Relaxed structures: GaAs/In0.625Al0.3125Ga0.0625P on GaAs(001)

Each layer is strained to the substrate's lattice, and an alloy is one quasirandom cell.

A superlattice of the two layers (Al8As24Ga25In15P24), relaxed in r2SCAN:
96
Lattice="7.9917 0 0 0 7.9917 0 0 0 34.3359" pbc="T T T"
Ga 4.012 4.011 0.719
Ga 7.976 4.011 0.719
Ga 4.012 7.978 0.672
Ga 7.976 7.978 0.672
As 1.998 4.016 2.108
As 5.994 3.998 2.142
As 1.998 7.973 2.076
As 5.994 7.991 2.11
Ga 1.998 1.993 3.49
Ga 5.994 1.993 3.529
Ga 1.998 6 3.525
Ga 5.994 6 3.533
As 0.009 1.995 4.926
As 3.987 1.995 4.926
As 0.002 5.998 4.938
As 3.994 5.998 4.938
Ga 0.003 0.003 6.344
Ga 3.993 0.003 6.344
Ga 0.003 3.994 6.344
Ga 3.993 3.994 6.344
As 5.994 0.002 7.749
As 1.998 0.001 7.753
As 1.998 3.996 7.762
As 5.994 3.995 7.758
Ga 1.998 1.992 9.167
Ga 5.994 1.992 9.167
Ga 1.998 6.001 9.168
Ga 5.994 6.001 9.168
As 0.001 1.986 10.578
As 3.995 1.986 10.578
As 0.002 6.008 10.583
As 3.994 6.008 10.583
Ga 0.002 0.004 12.021
Ga 3.994 0.004 12.021
Ga 0.003 3.994 11.966
Ga 3.993 3.994 11.966
As 5.994 0.005 13.439
As 1.998 3.988 13.374
As 5.994 3.994 13.359
As 1.998 0.009 13.452
Ga 1.998 2.035 14.849
Ga 5.994 2.036 14.816
Ga 1.998 5.959 14.813
Ga 5.994 5.959 14.804
As 4.015 2.1 16.244
As 7.973 2.1 16.244
As 4 5.893 16.208
As 7.988 5.893 16.208
In 4.02 7.976 17.742
In 7.967 7.976 17.742
Al 4.013 4.015 17.757
Al 7.974 4.015 17.757
P 1.998 3.999 19.038
P 5.994 4.091 19.124
P 1.998 0.005 19.214
P 5.994 7.898 19.301
Al 5.994 5.961 20.629
In 1.998 2.041 20.664
In 5.994 2.035 20.659
In 1.998 5.957 20.661
P 4.115 5.977 22.058
P 7.873 5.977 22.058
P 3.997 2.003 22.19
P 7.99 2.003 22.19
In 4.035 4.032 23.659
In 7.952 4.032 23.659
In 4.035 7.945 23.663
In 7.953 7.945 23.663
P 1.998 4.108 25.124
P 5.994 3.987 25.239
P 1.998 7.881 25.171
P 5.994 7.985 25.285
Al 1.998 5.965 26.547
In 1.998 2.026 26.561
Al 5.994 2.02 26.57
Ga 5.994 5.957 26.559
P 0 5.896 27.865
P 3.996 5.896 27.865
P 4.109 2.092 27.981
P 7.879 2.092 27.981
Al 4.031 4.032 29.336
Al 7.956 4.032 29.336
In 4.037 7.952 29.349
In 7.95 7.952 29.349
P 1.998 4.01 30.593
P 5.994 4.124 30.726
P 1.998 0.004 30.797
P 5.994 7.879 30.93
In 1.998 2.06 32.222
In 5.994 2.053 32.226
In 1.998 5.948 32.236
Al 5.994 5.952 32.269
P 4.086 5.966 33.689
P 7.902 5.966 33.689
P 0 2.024 33.763
P 3.995 2.024 33.763
